Relaxed structures from a DFT study of interstitial H in amorphous Ga-Zn oxide (Ga:Zn = 1:5)

They can include metastable forms and reference structures, such as a clean host or a free molecule. Learned potentials proposed many of the starting structures, and made any amorphous part.

A periodic cell (Ga12HO78Zn60, charge +1), relaxed in r2SCAN:
151
Lattice="12.2873 0 0 0 12.2873 0 0 0 12.2873" pbc="T T T"
Zn 10.185 3.354 0.039
Zn 11.411 5.891 0.069
O 7.106 8.528 0.114
Zn 6.678 10.389 0.069
Zn 8.414 0.646 0.195
O 9.805 7.097 0.321
Zn 2.331 12.001 0.337
Zn 11.485 0.667 0.394
O 1.014 6.258 0.42
O 4.962 10.991 0.474
Zn 3.797 9.59 0.695
O 3.601 1.139 0.918
O 8.802 2.37 0.998
Zn 8.783 5.551 1.102
O 4.204 5.993 1.06
O 12.237 8.846 1.1
O 1.658 3.429 1.185
Zn 2.441 5.181 1.312
Zn 9.242 10.254 1.369
O 7.716 11.525 1.383
O 10.647 11.516 1.413
O 10.663 4.719 1.479
Zn 1.411 7.641 1.693
Zn 5.586 4.699 1.773
Zn 10.683 7.899 1.874
O 7.186 5.972 2.006
Zn 7.203 7.97 2.008
O 2.98 8.605 2.006
Zn 4.643 12.143 1.982
Zn 12.159 10.494 2.105
O 1.621 11.389 2.076
O 11.779 1.554 2.188
Zn 12.177 3.449 2.178
Zn 2.884 2.349 2.27
O 9.008 8.766 2.584
Zn 4.251 7.191 2.695
O 5.591 8.599 2.787
Zn 8.577 2.634 2.945
O 5.898 0.91 3.021
O 4.314 3.523 2.958
Zn 10.432 0.267 3.12
O 2.377 6.202 3.123
Ga 7.339 12.052 3.18
Zn 0.826 0.48 3.256
Zn 2.401 10.005 3.255
O 6.973 3.598 3.48
O 11.134 7.013 3.571
O 3.98 11.131 3.628
O 8.73 0.798 3.693
Zn 10.581 5.132 3.662
O 0.255 4.443 3.804
Ga 5.58 2.499 3.905
O 11.794 11.363 3.869
O 2.243 1.584 3.966
O 9.998 3.364 4.043
Zn 7.043 5.511 3.985
Ga 5.211 9.791 4.109
Zn 3.525 4.931 4.151
Zn 0.724 6.391 4.152
O 5.133 6.032 4.301
Zn 9.471 7.986 4.327
O 6.862 10.652 4.296
O 1.416 8.956 4.527
Zn 1.169 3.08 4.824
O 8.591 6.304 4.77
Zn 3.183 0.161 5.004
Zn 0.366 10.334 5.299
O 4.512 8.852 5.545
O 5.021 2.061 5.636
Ga 10.374 2.494 5.571
O 2.685 4.072 5.676
Zn 4.967 6.974 5.995
Zn 7.558 10.155 5.996
O 1.249 12.081 5.97
O 12.15 2.398 6.098
O 0.674 6.519 6.091
Zn 2.329 8.29 6.097
O 9.087 8.864 6.114
O 10.195 0.674 6.199
O 4.168 11.592 6.521
O 8.805 2.841 6.591
Zn 8.212 6.782 6.596
Ga 3.803 2.978 6.713
Ga 11.892 0.2 6.817
Zn 5.588 0.543 6.878
Zn 11.323 6.5 6.855
O 11.605 10.592 6.936
O 7.394 12.03 6.883
Zn 1.961 5.376 7.031
O 3.265 6.841 7.101
Ga 8.65 1.039 7.171
O 6.43 6.631 7.25
Zn 4.643 9.798 7.28
Ga 10.203 9.548 7.436
Zn 2.398 11.53 7.444
O 2.686 1.794 7.566
O 9.707 5.821 7.568
O 6.629 9.457 7.607
O 2.082 9.576 7.552
Zn 0.854 2.477 7.823
Ga 9.093 4.046 7.994
O 4.34 4.096 8.046
O 11.197 8.115 8.099
Zn 5.916 5.052 8.345
O 1.242 4.262 8.536
O 12.096 0.888 8.579
Zn 0.514 9.176 8.587
Zn 7.549 10.77 8.614
O 5.42 1.125 8.753
O 10.559 3.32 8.768
O 9.428 10.514 8.815
O 7.574 4.255 8.922
Zn 6.224 7.904 8.855
O 8.525 1.159 9.007
Zn 3.295 7.366 8.987
O 4.465 8.944 9.108
Zn 3.541 1.229 9.272
Zn 10.315 6.887 9.363
O 2.611 11.792 9.363
Zn 3.028 4.135 9.496
Zn 10.469 1.658 9.726
Zn 11.928 4.252 9.722
Ga 6.873 1.019 9.806
O 8.561 7.402 9.909
Zn 3.03 9.946 9.944
O 5.924 6.313 10.04
O 1.573 8.308 10.037
Zn 0.779 12.128 9.95
O 12.013 10.428 10.198
H 5.771 11.157 10.213
Zn 7.742 5.615 10.323
O 3.109 5.897 10.312
O 6.725 11.304 10.309
O 11.692 6.044 10.407
Ga 10.239 10.906 10.456
O 3.064 2.565 10.668
Zn 1.336 6.543 10.796
O 10.048 0.363 11.174
O 11.734 2.998 11.266
O 6.756 1.491 11.54
Zn 4.761 5.796 11.491
Ga 8.686 8.182 11.558
Zn 0.677 9.358 11.595
O 0.867 0.621 11.72
Zn 1.353 2.526 11.745
O 8.664 4.597 11.672
O 9.392 9.868 11.689
O 2.412 10.236 11.77
Zn 4.558 2.299 11.988
Zn 7.343 3.262 12.085
O 5.538 3.931 12.228

A periodic cell (Ga12HO78Zn60, charge +1), relaxed in HSE06:
151
Lattice="12.2873 0 0 0 12.2873 0 0 0 12.2873" pbc="T T T"
Zn 10.167 3.357 0.034
Zn 11.416 5.898 0.062
O 7.124 8.539 0.127
Zn 6.669 10.392 0.075
Zn 8.406 0.651 0.194
O 9.815 7.098 0.334
Zn 2.337 11.995 0.327
Zn 11.486 0.656 0.379
O 1.016 6.264 0.419
O 4.956 10.974 0.497
Zn 3.781 9.575 0.666
O 3.61 1.131 0.916
O 8.794 2.368 1.006
Zn 8.781 5.558 1.088
O 4.205 5.993 1.067
O 12.246 8.838 1.114
O 1.691 3.423 1.161
Zn 2.437 5.189 1.311
Zn 9.235 10.258 1.36
O 7.714 11.527 1.385
O 10.652 11.506 1.404
O 10.676 4.708 1.465
Zn 1.416 7.635 1.712
Zn 5.582 4.701 1.777
Zn 10.688 7.899 1.891
O 7.19 5.969 2.011
Zn 7.21 7.971 2.018
O 2.989 8.602 2.003
Zn 4.644 12.139 1.992
Zn 12.215 3.429 2.126
Zn 12.164 10.499 2.099
O 1.631 11.375 2.066
O 11.784 1.546 2.168
Zn 2.9 2.344 2.266
O 9.023 8.773 2.586
Zn 4.257 7.195 2.695
O 5.603 8.593 2.812
O 5.899 0.908 3.034
Zn 8.573 2.625 2.961
O 4.314 3.52 2.965
Zn 10.437 0.266 3.099
O 2.352 6.209 3.117
Zn 0.83 0.473 3.228
Zn 2.415 9.997 3.249
Ga 7.338 12.052 3.181
O 6.967 3.597 3.483
Zn 10.637 5.084 3.595
O 11.122 6.98 3.574
O 3.985 11.125 3.64
O 8.735 0.784 3.685
O 0.282 4.399 3.765
Ga 5.581 2.5 3.906
O 11.799 11.372 3.86
O 2.244 1.57 3.954
Zn 7.025 5.51 3.987
O 9.991 3.365 4.06
Zn 3.511 4.934 4.139
Ga 5.216 9.791 4.116
Zn 0.711 6.346 4.17
O 5.11 6.035 4.305
Zn 9.453 7.971 4.328
O 6.859 10.659 4.299
O 1.431 8.986 4.55
Zn 1.178 3.058 4.826
O 8.514 6.355 4.802
Zn 3.178 0.151 5.007
Zn 0.356 10.355 5.295
O 5.034 2.083 5.64
Ga 10.379 2.503 5.583
O 4.515 8.861 5.556
O 2.683 4.072 5.671
Zn 4.951 6.971 6.001
Zn 7.577 10.172 5.995
O 1.244 12.091 5.981
O 12.148 2.411 6.103
O 0.632 6.467 6.088
Zn 2.368 8.341 6.107
O 9.101 8.891 6.112
O 10.201 0.688 6.205
O 4.173 11.599 6.53
O 8.81 2.845 6.599
Zn 8.182 6.798 6.624
Ga 3.807 2.992 6.705
Ga 11.888 0.201 6.824
Zn 5.591 0.56 6.872
Zn 11.29 6.51 6.854
O 11.6 10.601 6.936
O 7.4 12.043 6.879
Zn 1.945 5.375 7.023
O 3.238 6.849 7.099
Ga 8.654 1.046 7.166
O 6.399 6.642 7.272
Zn 4.685 9.814 7.284
Ga 10.205 9.559 7.437
Zn 2.402 11.531 7.44
O 2.698 1.804 7.551
O 9.682 5.823 7.581
O 6.65 9.467 7.616
O 2.075 9.586 7.592
Zn 0.867 2.473 7.814
Ga 9.082 4.048 7.999
O 4.339 4.102 8.038
O 11.185 8.119 8.097
Zn 5.911 5.057 8.362
O 1.238 4.254 8.542
O 12.098 0.89 8.577
Zn 0.498 9.168 8.601
Zn 7.561 10.789 8.615
O 5.432 1.13 8.751
O 10.54 3.326 8.779
O 9.436 10.514 8.821
O 7.567 4.25 8.924
Zn 6.206 7.908 8.869
O 8.527 1.152 8.998
Zn 3.281 7.369 8.985
O 4.463 8.941 9.104
Zn 3.551 1.234 9.252
Zn 10.317 6.887 9.364
O 2.608 11.808 9.358
Zn 3.025 4.135 9.482
Zn 10.469 1.649 9.713
Zn 11.92 4.239 9.725
Ga 6.881 1.03 9.799
O 8.574 7.392 9.938
Zn 3.002 9.948 9.899
Zn 0.779 12.124 9.948
O 1.562 8.296 10.041
O 5.925 6.314 10.056
O 12.012 10.428 10.205
H 5.777 11.181 10.209
Zn 7.741 5.612 10.319
O 3.109 5.893 10.31
O 6.727 11.318 10.304
O 11.693 6.034 10.402
Ga 10.241 10.902 10.459
O 3.071 2.562 10.654
Zn 1.338 6.532 10.796
O 10.047 0.356 11.168
O 11.731 2.992 11.277
O 6.766 1.492 11.526
Zn 4.754 5.789 11.496
Ga 8.697 8.181 11.573
Zn 0.682 9.355 11.599
O 0.873 0.614 11.716
Zn 1.359 2.514 11.732
O 8.651 4.593 11.677
O 9.409 9.859 11.688
O 2.417 10.233 11.745
Zn 4.546 2.303 11.982
Zn 7.335 3.255 12.099
O 5.534 3.925 12.241

A periodic cell (Ga12HO78Zn60, charge +1), relaxed in r2SCAN:
151
Lattice="12.2873 0 0 0 12.2873 0 0 0 12.2873" pbc="T T T"
Zn 10.191 3.309 0.083
Zn 11.384 5.875 0.107
O 7.133 8.637 0.117
Zn 8.349 0.609 0.158
Zn 11.478 0.63 0.408
O 9.779 7.064 0.359
Zn 2.369 11.982 0.372
O 0.999 6.216 0.452
O 4.954 10.964 0.567
Zn 3.826 9.551 0.75
O 3.623 1.13 0.949
O 8.79 2.317 0.99
O 4.187 5.983 1.082
O 12.244 8.835 1.118
O 1.66 3.405 1.234
Zn 8.768 5.533 1.154
Zn 2.439 5.155 1.345
Zn 9.194 10.268 1.338
O 7.685 11.523 1.4
O 10.649 4.69 1.518
O 10.643 11.495 1.455
Zn 1.411 7.631 1.678
Zn 5.586 4.687 1.789
Zn 10.664 7.921 1.879
O 7.163 6.002 2.02
Zn 7.181 8.022 1.983
O 2.98 8.567 2.036
Zn 4.654 12.134 2.042
Zn 12.155 10.482 2.13
O 1.627 11.368 2.098
O 11.78 1.542 2.2
Zn 12.166 3.44 2.206
Zn 2.909 2.329 2.298
O 8.998 8.781 2.591
Zn 4.248 7.158 2.723
Zn 8.58 2.596 2.937
O 5.589 8.549 2.876
O 4.317 3.509 3.005
Zn 10.43 0.246 3.14
O 5.893 0.888 3.105
Zn 0.835 0.478 3.245
O 2.372 6.178 3.155
Ga 7.344 12.023 3.2
Zn 2.4 9.979 3.264
O 6.984 3.595 3.462
O 11.106 7 3.574
O 8.731 0.777 3.727
Zn 10.55 5.114 3.691
O 3.971 11.098 3.685
O 0.234 4.438 3.842
Ga 5.602 2.501 3.941
O 11.819 11.373 3.905
O 2.253 1.562 4.004
Zn 7.047 5.511 3.986
O 9.995 3.328 4.055
Zn 0.687 6.405 4.114
Zn 3.506 4.915 4.171
Ga 5.216 9.773 4.165
O 5.13 5.99 4.344
Zn 9.431 7.993 4.322
O 6.862 10.637 4.349
O 1.415 8.922 4.528
Zn 1.135 3.039 4.814
O 8.589 6.297 4.795
Zn 3.145 0.091 5.043
Zn 0.378 10.306 5.307
Ga 10.349 2.435 5.579
O 4.48 8.83 5.604
O 5.067 2.113 5.704
O 2.631 4.068 5.698
Zn 5.01 6.984 5.993
O 1.298 12.043 6.036
O 12.143 2.33 6.103
O 0.634 6.581 6.066
Zn 2.338 8.207 6.079
O 9.086 8.86 6.132
Zn 7.589 10.215 6.072
O 10.181 0.635 6.253
O 8.808 2.825 6.613
Zn 8.218 6.804 6.619
O 4.173 11.589 6.583
Ga 3.754 2.956 6.669
Ga 11.904 0.182 6.83
Zn 11.275 6.556 6.837
O 11.637 10.571 6.946
Zn 5.597 0.545 6.952
Zn 1.746 5.343 7
O 7.385 12.026 6.953
O 3.277 6.654 7.143
Ga 8.645 1.021 7.25
O 6.432 6.619 7.278
Zn 4.688 9.798 7.326
Ga 10.212 9.555 7.443
Zn 2.398 11.369 7.484
H 3.955 5.201 7.573
O 9.704 5.815 7.587
O 2.086 9.428 7.563
O 2.705 1.909 7.694
O 6.648 9.421 7.652
Zn 0.801 2.466 7.862
O 4.321 4.328 7.925
Ga 9.139 4.018 8.007
O 11.192 8.113 8.117
Zn 6.064 5.055 8.426
O 12.109 0.864 8.597
O 1.213 4.264 8.556
Zn 0.507 9.173 8.638
O 10.628 3.298 8.748
O 5.451 1.186 8.802
O 9.441 10.517 8.806
Zn 7.499 10.626 8.811
Zn 6.204 7.877 8.915
O 7.658 4.248 8.995
Zn 3.17 7.418 8.976
O 8.524 1.281 9.056
O 4.453 8.901 9.124
Zn 3.582 1.153 9.313
Zn 10.315 6.895 9.384
O 2.618 11.743 9.375
Zn 2.922 4.087 9.579
Zn 10.448 1.64 9.733
Zn 11.905 4.253 9.79
Ga 6.889 0.872 9.883
O 8.561 7.411 9.938
Zn 0.789 12.122 9.976
O 5.955 6.276 10.086
O 1.576 8.281 10.075
Zn 3.149 9.963 10.058
O 12.03 10.426 10.186
O 3.102 5.867 10.298
Zn 7.798 5.628 10.398
O 11.679 6.048 10.443
Ga 10.23 10.898 10.452
O 7.129 11.389 10.471
O 3.093 2.531 10.693
Zn 1.335 6.525 10.843
O 10.073 0.347 11.194
O 11.755 2.996 11.313
Zn 4.742 5.742 11.505
O 6.638 1.529 11.576
Ga 8.702 8.194 11.591
Zn 0.664 9.374 11.608
O 8.684 4.575 11.723
O 9.605 9.771 11.73
O 0.888 0.591 11.755
Zn 1.373 2.49 11.803
O 2.426 10.206 11.82
Zn 4.655 2.217 11.981
Zn 7.339 3.258 12.077
Zn 6.629 10.512 12.138
O 5.53 3.943 12.248

A periodic cell (Ga12HO78Zn60, charge +1), relaxed in HSE06:
151
Lattice="12.2873 0 0 0 12.2873 0 0 0 12.2873" pbc="T T T"
Zn 10.175 3.316 0.079
Zn 11.396 5.877 0.1
O 7.151 8.642 0.123
Zn 8.337 0.618 0.165
Zn 11.481 0.626 0.394
O 9.795 7.067 0.369
Zn 2.37 11.977 0.37
O 1.005 6.226 0.454
O 4.961 10.943 0.591
Zn 3.818 9.538 0.727
O 3.634 1.12 0.947
O 8.781 2.322 0.995
Zn 8.768 5.544 1.135
O 4.192 5.982 1.089
O 12.254 8.828 1.137
O 1.697 3.401 1.219
Zn 2.439 5.166 1.344
Zn 9.19 10.273 1.335
O 7.687 11.529 1.405
O 10.649 11.49 1.443
O 10.661 4.683 1.508
Zn 1.416 7.624 1.708
Zn 5.585 4.689 1.793
Zn 10.671 7.917 1.898
O 7.17 5.999 2.022
Zn 7.186 8.023 1.987
O 2.992 8.564 2.034
Zn 4.66 12.129 2.047
Zn 12.157 10.488 2.127
O 1.634 11.355 2.094
O 11.787 1.537 2.183
Zn 12.206 3.425 2.154
Zn 2.929 2.322 2.295
O 9.013 8.787 2.592
Zn 4.257 7.162 2.722
O 5.603 8.543 2.894
Zn 8.575 2.59 2.951
O 4.318 3.507 3.014
Zn 10.434 0.25 3.118
O 5.894 0.887 3.118
O 2.346 6.185 3.149
Zn 0.836 0.471 3.225
Ga 7.343 12.023 3.204
Zn 2.416 9.97 3.261
O 6.979 3.595 3.466
Zn 10.6 5.069 3.625
O 11.094 6.969 3.583
O 8.736 0.766 3.718
O 3.977 11.092 3.693
O 0.256 4.396 3.809
Ga 5.604 2.502 3.944
O 11.818 11.381 3.897
O 2.253 1.549 3.992
Zn 7.033 5.513 3.986
O 9.986 3.328 4.071
Zn 0.674 6.357 4.137
Zn 3.494 4.919 4.159
Ga 5.221 9.772 4.166
O 5.109 5.993 4.343
Zn 9.412 7.981 4.323
O 6.86 10.641 4.349
O 1.424 8.948 4.547
Zn 1.143 3.017 4.817
O 8.516 6.347 4.825
Zn 3.141 0.081 5.042
Zn 0.368 10.325 5.302
Ga 10.352 2.449 5.591
O 4.485 8.835 5.607
O 5.078 2.133 5.708
O 2.631 4.066 5.692
Zn 5.003 6.986 5.992
O 1.285 12.059 6.041
O 12.139 2.349 6.111
O 0.613 6.55 6.07
Zn 2.346 8.229 6.091
O 9.097 8.881 6.138
Zn 7.596 10.221 6.069
O 10.183 0.655 6.258
O 8.813 2.833 6.622
Zn 8.198 6.821 6.646
O 4.169 11.594 6.589
Ga 3.761 2.971 6.661
Ga 11.894 0.183 6.835
Zn 11.254 6.573 6.836
Zn 5.596 0.552 6.948
O 11.627 10.583 6.941
O 7.387 12.037 6.939
Zn 1.745 5.336 7
O 3.265 6.653 7.147
Ga 8.639 1.032 7.237
O 6.408 6.632 7.294
Zn 4.706 9.804 7.323
Ga 10.216 9.565 7.446
Zn 2.392 11.368 7.472
H 3.948 5.214 7.569
O 9.693 5.818 7.595
O 2.072 9.435 7.581
O 2.719 1.924 7.684
O 6.655 9.434 7.661
Zn 0.814 2.458 7.854
O 4.314 4.343 7.914
Ga 9.129 4.026 8.014
O 11.187 8.119 8.117
Zn 6.052 5.068 8.436
O 12.105 0.866 8.594
O 1.207 4.254 8.56
Zn 0.5 9.161 8.656
O 5.454 1.181 8.799
O 10.6 3.303 8.775
O 9.455 10.516 8.815
Zn 7.521 10.643 8.805
Zn 6.181 7.884 8.918
O 8.514 1.264 9.043
O 7.644 4.252 8.988
Zn 3.17 7.411 8.982
O 4.443 8.899 9.117
Zn 3.583 1.152 9.296
Zn 10.325 6.894 9.385
O 2.606 11.752 9.364
Zn 2.923 4.081 9.562
Zn 10.429 1.619 9.706
Zn 11.9 4.235 9.798
Ga 6.885 0.867 9.879
O 8.582 7.402 9.964
Zn 3.125 9.969 10.026
Zn 0.784 12.119 9.976
O 5.953 6.282 10.097
O 1.573 8.272 10.083
O 12.032 10.424 10.199
O 3.103 5.855 10.3
Zn 7.795 5.629 10.388
O 11.687 6.038 10.438
Ga 10.236 10.894 10.461
O 7.107 11.388 10.463
O 3.103 2.527 10.681
Zn 1.339 6.516 10.845
O 10.073 0.344 11.185
O 11.769 3.012 11.345
Zn 4.741 5.734 11.509
O 6.643 1.531 11.563
Ga 8.717 8.193 11.604
Zn 0.674 9.37 11.62
O 8.674 4.575 11.721
O 9.607 9.77 11.731
O 0.894 0.588 11.751
Zn 1.388 2.482 11.796
O 2.435 10.204 11.805
Zn 4.655 2.216 11.973
Zn 7.333 3.257 12.084
Zn 6.627 10.512 12.138
O 5.528 3.939 12.26

A periodic cell (Ga12HO78Zn60, charge -1), relaxed in r2SCAN:
151
Lattice="12.2873 0 0 0 12.2873 0 0 0 12.2873" pbc="T T T"
Zn 10.134 3.299 0.03
O 7.307 8.57 0.043
Zn 8.263 0.621 0.192
O 9.953 7.032 0.257
Zn 2.28 12.034 0.331
O 1.053 6.304 0.396
O 4.983 10.952 0.421
Zn 11.396 0.569 0.505
Zn 3.787 9.608 0.708
O 3.616 1.134 0.91
O 8.726 2.367 0.96
O 4.205 6.046 1.017
Zn 8.835 5.573 1.065
O 1.744 3.424 1.209
O 0.012 8.875 1.215
Zn 2.457 5.198 1.265
Zn 9.281 10.262 1.299
O 7.711 11.473 1.397
O 10.617 4.687 1.524
O 10.714 11.44 1.65
Zn 5.597 4.75 1.674
Zn 1.461 7.651 1.726
Zn 10.744 7.833 1.836
Zn 7.284 7.972 1.907
Zn 4.759 12.153 1.87
O 7.203 5.96 1.952
Zn 12.202 3.436 2.091
O 3.027 8.633 2.052
O 1.692 11.41 2.102
O 11.803 1.55 2.227
Zn 2.945 2.352 2.282
Zn 12.248 10.461 2.325
O 9.067 8.726 2.53
Zn 4.295 7.204 2.663
O 5.671 8.578 2.692
Zn 8.666 2.608 2.921
O 4.407 3.531 2.902
O 5.955 0.886 3.014
O 2.401 6.209 3.095
Zn 0.93 0.551 3.23
Ga 7.414 12.02 3.183
Zn 10.537 0.245 3.323
Zn 2.498 10.056 3.316
O 7.075 3.574 3.531
Zn 10.573 5.102 3.615
O 11.131 6.991 3.574
O 4.127 11.144 3.564
O 8.786 0.782 3.684
O 0.293 4.436 3.699
Ga 5.669 2.503 3.856
Zn 7.056 5.493 3.93
O 2.311 1.615 4.037
Ga 5.342 9.767 4.019
O 12.026 11.485 4.043
O 10.022 3.348 4.071
Zn 3.554 4.925 4.079
Zn 0.705 6.35 4.07
O 5.152 6.043 4.249
Zn 9.41 7.944 4.284
O 6.989 10.586 4.267
O 1.372 8.994 4.428
O 8.612 6.224 4.735
Zn 3.626 0.349 4.828
Zn 1.121 3.148 4.869
O 4.966 1.981 5.532
O 4.613 8.895 5.464
Zn 0.349 10.293 5.468
O 2.735 4.098 5.618
Ga 10.375 2.69 5.71
Zn 4.927 7.013 5.92
O 0.687 6.527 6.016
Zn 2.086 8.2 6.058
O 8.87 8.68 6.123
Zn 7.56 10.278 6.084
O 10.068 0.91 6.297
O 12.066 3.067 6.272
O 11.032 10.488 6.54
O 4.001 11.613 6.469
O 8.723 3.033 6.642
Zn 8.186 6.728 6.557
O 7.28 12.2 6.61
O 0.697 0.355 6.712
Ga 3.844 3.009 6.659
Zn 11.349 6.375 6.816
Zn 5.483 0.468 6.995
Zn 1.947 5.353 6.991
O 3.216 6.901 7.008
Ga 8.42 1.216 7.119
O 1.528 9.774 7.133
O 6.379 6.669 7.199
Zn 4.579 9.857 7.161
Ga 11.312 12.179 7.171
Zn 2.228 11.683 7.342
Ga 10.036 9.283 7.438
O 2.827 1.789 7.516
O 9.722 5.782 7.564
O 6.555 9.57 7.636
Zn 0.888 2.229 7.684
O 4.376 4.118 8.001
O 11.252 8.027 8.029
Ga 9.059 4.084 8.133
Zn 5.902 5.121 8.35
O 1.309 4.27 8.455
Zn 6.042 7.95 8.748
Zn 0.469 9.193 8.656
O 5.294 0.901 8.853
Zn 3.227 7.335 8.922
O 4.286 9.009 8.921
O 9.341 10.181 8.874
O 11.048 0.075 9
O 8.247 1.269 8.956
O 7.523 4.374 9.001
Zn 7.461 10.405 9.015
O 10.399 3.299 9.076
Zn 3.429 1.173 9.302
H 0.637 1.824 9.305
O 2.418 11.771 9.314
Zn 3.008 4.085 9.445
Zn 10.405 6.815 9.354
Zn 12.05 4.108 9.645
Zn 10.031 1.587 9.788
Zn 0.618 0.078 9.888
Ga 6.742 0.758 9.918
O 8.691 7.41 9.904
O 1.693 8.301 9.884
O 5.903 6.454 10.014
Zn 2.973 10.009 9.969
O 12.088 10.338 10.212
O 3.116 5.872 10.264
O 11.808 5.989 10.302
Ga 10.309 10.996 10.297
Zn 7.729 5.758 10.363
O 7.161 11.349 10.562
O 3.071 2.554 10.676
Zn 1.351 6.596 10.761
O 9.93 0.384 11.359
Zn 4.73 5.803 11.428
Ga 8.922 8.235 11.522
O 6.565 1.539 11.568
O 11.881 3.48 11.56
O 8.636 4.617 11.65
Zn 1.349 2.544 11.75
Zn 0.584 9.479 11.723
O 9.73 9.861 11.687
O 0.765 0.649 11.776
O 2.382 10.232 11.802
Zn 4.601 2.272 11.928
Zn 7.309 3.289 11.949
O 5.506 3.999 12.144
Zn 6.691 10.387 12.2
Zn 11.523 5.618 12.255

A periodic cell (Ga12HO78Zn60, charge -1), relaxed in HSE06:
151
Lattice="12.2873 0 0 0 12.2873 0 0 0 12.2873" pbc="T T T"
Zn 10.116 3.321 0.029
O 7.311 8.578 0.046
Zn 8.265 0.633 0.189
O 9.956 7.04 0.263
Zn 2.291 12.026 0.335
O 1.053 6.316 0.392
Zn 11.406 0.556 0.495
O 4.993 10.935 0.452
Zn 3.793 9.591 0.707
O 3.627 1.131 0.907
O 8.715 2.376 0.965
Zn 8.832 5.585 1.05
O 4.203 6.053 1.016
O 1.767 3.424 1.188
O 0.02 8.869 1.227
Zn 2.449 5.21 1.259
Zn 9.281 10.268 1.301
O 7.72 11.486 1.399
O 10.62 4.688 1.513
O 10.728 11.429 1.642
Zn 5.587 4.762 1.672
Zn 1.468 7.651 1.742
Zn 10.748 7.835 1.847
Zn 7.287 7.974 1.905
Zn 4.763 12.155 1.877
Zn 12.226 3.425 2.046
O 7.204 5.957 1.956
O 3.038 8.629 2.062
O 1.7 11.397 2.101
O 11.81 1.547 2.209
Zn 2.959 2.354 2.273
Zn 12.256 10.459 2.335
O 9.076 8.728 2.531
Zn 4.304 7.207 2.665
O 5.681 8.58 2.702
Zn 8.654 2.602 2.936
O 4.411 3.533 2.905
O 5.96 0.889 3.023
O 2.374 6.207 3.088
Zn 0.932 0.543 3.212
Ga 7.417 12.025 3.183
Zn 10.545 0.249 3.297
Zn 2.515 10.052 3.319
O 7.071 3.57 3.555
Zn 10.602 5.064 3.576
O 11.12 6.962 3.575
O 4.137 11.145 3.574
O 8.794 0.773 3.679
O 0.301 4.398 3.676
Ga 5.666 2.504 3.857
Zn 7.043 5.491 3.932
O 2.313 1.605 4.021
Ga 5.354 9.771 4.017
O 12.027 11.498 4.043
O 10.014 3.342 4.084
Zn 3.544 4.93 4.068
Zn 0.688 6.304 4.081
O 5.131 6.05 4.246
Zn 9.397 7.928 4.281
O 6.992 10.595 4.265
O 1.368 9.017 4.434
Zn 3.635 0.35 4.83
O 8.565 6.25 4.756
Zn 1.124 3.127 4.864
O 4.961 1.988 5.53
O 4.637 8.906 5.464
Zn 0.343 10.309 5.47
O 2.732 4.095 5.607
Ga 10.373 2.685 5.715
Zn 4.914 7.022 5.921
O 0.674 6.515 6.015
Zn 2.046 8.195 6.064
O 8.877 8.691 6.133
Zn 7.558 10.281 6.082
O 10.069 0.913 6.315
O 12.065 3.051 6.262
O 11.028 10.494 6.543
O 3.997 11.618 6.479
Ga 3.841 3.016 6.65
Zn 8.173 6.749 6.573
O 7.278 12.208 6.616
O 0.699 0.344 6.723
O 8.729 3.028 6.651
Zn 11.339 6.392 6.825
Zn 5.48 0.477 6.996
Zn 1.946 5.346 6.981
O 3.197 6.907 7.006
Ga 8.42 1.216 7.121
O 1.512 9.766 7.149
O 6.362 6.678 7.204
Zn 4.596 9.861 7.157
Ga 11.314 12.179 7.174
Ga 10.04 9.292 7.44
Zn 2.224 11.664 7.351
O 2.826 1.803 7.508
O 9.717 5.783 7.571
O 6.561 9.58 7.648
Zn 0.892 2.228 7.68
O 4.377 4.122 7.984
O 11.243 8.031 8.033
Ga 9.058 4.084 8.132
Zn 5.901 5.126 8.349
O 1.302 4.277 8.455
Zn 6.029 7.953 8.747
Zn 0.46 9.189 8.675
O 5.298 0.919 8.85
Zn 3.215 7.342 8.919
O 4.283 9.006 8.917
O 9.358 10.187 8.879
O 11.064 0.064 9.001
O 8.245 1.259 8.952
O 7.524 4.378 8.991
Zn 7.487 10.426 9.007
O 10.386 3.301 9.083
Zn 3.428 1.175 9.284
H 0.627 1.847 9.321
O 2.422 11.77 9.316
Zn 3.006 4.083 9.425
Zn 10.403 6.814 9.355
Zn 12.042 4.097 9.653
Zn 10.035 1.57 9.763
Zn 0.624 0.067 9.895
Ga 6.738 0.766 9.914
O 8.698 7.409 9.923
O 1.686 8.3 9.899
O 5.9 6.456 10.017
Zn 2.977 10.009 9.966
O 12.087 10.334 10.232
O 3.116 5.867 10.254
O 11.806 5.982 10.299
Ga 10.317 10.995 10.308
Zn 7.724 5.76 10.351
O 7.131 11.355 10.549
O 3.078 2.553 10.662
Zn 1.353 6.58 10.753
O 9.934 0.384 11.355
Zn 4.723 5.799 11.424
Ga 8.921 8.238 11.533
O 6.567 1.545 11.558
O 11.879 3.469 11.572
O 8.624 4.621 11.648
Zn 1.356 2.534 11.736
Zn 0.606 9.468 11.73
O 9.716 9.866 11.687
O 0.78 0.64 11.776
O 2.401 10.223 11.802
Zn 4.602 2.273 11.917
Zn 7.301 3.291 11.967
O 5.501 4 12.152
Zn 6.697 10.401 12.197
Zn 11.528 5.629 12.25
